Relaxed surfaces of RuMo2Se4 (P-1)

Miller indices refer to the conventional cell with roughly a = 6.7 Å, b = 6.7 Å, c = 6.8 Å, alpha = 92.0°, beta = 94.5°, gamma = 93.9°. A slab's termination, or an adsorbate's site, needn't be the most stable one. Unless it was free, the lattice is the bulk crystal's, which may come from another functional.

A (001) slab (8 Mo, 4 Ru and 16 Se atoms), relaxed in r2SCAN:
28
Lattice="6.7095 0 0 0.4697 6.6888 0 0 0 26.56" pbc="T T F"
Se 4.714 0.838 7.27
Se 1.506 1.942 7.939
Ru 3.146 6.493 8.179
Se 4.42 4.374 8.296
Se 1.141 5.363 9.061
Mo 3.655 1.993 9.266
Mo 5.431 6.383 9.529
Mo 1.473 0.876 10.25
Mo 3.262 5.238 10.514
Se 5.776 1.875 10.694
Se 2.49 2.876 11.436
Ru 3.776 0.751 11.666
Se 5.415 5.258 11.805
Se 2.093 6.35 12.48
Se 4.577 1.418 14.08
Se 1.256 2.51 14.755
Ru 2.424 0.329 14.894
Se 4.18 4.892 15.124
Se 0.895 5.893 15.866
Mo 3.408 2.53 16.046
Mo 4.727 0.203 16.31
Mo 1.239 1.385 17.031
Mo 3.015 5.775 17.294
Se 5.53 2.405 17.499
Se 2.251 3.394 18.264
Ru 3.524 1.275 18.381
Se 5.165 5.826 18.621
Se 1.487 0.241 19.29

A (100) slab (8 Mo, 4 Ru and 16 Se atoms), relaxed in r2SCAN:
28
Lattice="6.7095 0 0 -0.2543 6.809 0 0 0 26.188" pbc="T T F"
Se 2.097 4.516 7.241
Se 1.057 1.094 7.897
Mo 3.18 2.408 8.066
Se 5.308 3.801 8.191
Se 4.363 0.333 8.922
Mo 1.034 3.284 9.19
Ru 3.308 4.686 9.422
Ru 2.2 1.054 10.101
Mo 4.496 2.477 10.33
Se 1.168 5.42 10.569
Se 0.208 1.946 11.296
Mo 2.339 3.356 11.521
Se 4.488 4.661 11.603
Se 3.492 1.12 12.229
Se 1.554 4.099 13.959
Se 0.558 0.558 14.585
Mo 2.707 1.863 14.667
Se 4.838 3.273 14.892
Se 3.624 6.608 15.619
Mo 0.55 2.742 15.858
Ru 2.846 4.165 16.087
Ru 1.738 0.532 16.765
Mo 4.012 1.935 16.998
Se 0.683 4.886 17.266
Se 6.447 1.417 17.997
Mo 1.866 2.811 18.122
Se 3.988 4.125 18.291
Se 2.949 0.703 18.947

A (010) slab (8 Mo, 4 Ru and 16 Se atoms), relaxed in r2SCAN:
28
Lattice="6.7053 0 0 0.5204 6.7938 0 0 0 26.2009" pbc="T T F"
Se 1.672 4.208 7.243
Se 5.153 5.379 7.813
Mo 6.257 3.139 8.061
Se 0.732 0.899 8.288
Se 4.166 1.987 8.883
Ru 0.534 5.313 9.163
Mo 1.742 2.944 9.475
Mo 4.982 4.191 10.041
Ru 6.193 1.793 10.355
Se 2.557 5.148 10.599
Se 6 6.222 11.201
Mo 0.488 3.987 11.519
Se 1.585 1.711 11.668
Se 4.937 2.848 12.22
Se 1.349 4.521 13.981
Se 4.701 5.657 14.533
Mo 5.798 3.381 14.681
Se 0.286 1.146 15
Se 3.728 2.22 15.601
Ru 6.798 5.575 15.846
Mo 1.304 3.177 16.16
Mo 4.544 4.424 16.726
Ru 5.752 2.055 17.038
Se 2.12 5.381 17.318
Se 5.554 6.469 17.912
Mo 6.734 4.23 18.14
Se 1.133 1.989 18.388
Se 4.614 3.16 18.958

A (101) slab (12 Mo, 6 Ru and 24 Se atoms), relaxed in r2SCAN:
42
Lattice="6.7095 0 0 0.2154 9.9157 0 0 0 28.8693" pbc="T T F"
Se 1.286 7.463 7.287
Se 4.485 6.187 7.564
Mo 3.412 8.354 8.301
Ru 2.433 6.04 8.939
Se 2.098 0.55 9.104
Se 5.527 9.294 9.34
Mo 1.237 8.261 9.715
Mo 4.721 6.884 10.014
Se 0.43 5.825 10.355
Se 3.696 4.58 10.469
Ru 3.521 9.123 10.84
Mo 2.544 6.732 11.507
Se 0.775 2.598 11.872
Se 4.089 1.347 12.125
Se 1.366 8.894 12.169
Se 4.697 7.631 12.437
Mo 2.922 3.51 12.809
Ru 1.946 1.117 13.469
Se 1.773 5.638 13.782
Se 5.057 4.403 13.919
Mo 0.765 3.356 14.287
Mo 4.242 2.011 14.582
Se 6.659 0.964 14.95
Se 3.449 9.644 15.087
Ru 3.061 4.25 15.4
Mo 2.085 1.857 16.06
Se 0.525 7.651 16.433
Se 0.918 4.02 16.744
Se 3.856 6.389 16.701
Se 4.232 2.768 16.998
Mo 2.679 8.55 17.363
Ru 1.702 6.159 18.029
Se 1.311 0.787 18.4
Se 4.792 9.457 18.514
Mo 0.501 8.398 18.855
Mo 3.986 7.022 19.154
Se 6.404 5.988 19.529
Se 2.909 4.816 19.765
Ru 2.79 9.242 19.93
Mo 1.811 6.929 20.568
Se 0.738 9.095 21.305
Se 3.937 7.82 21.582
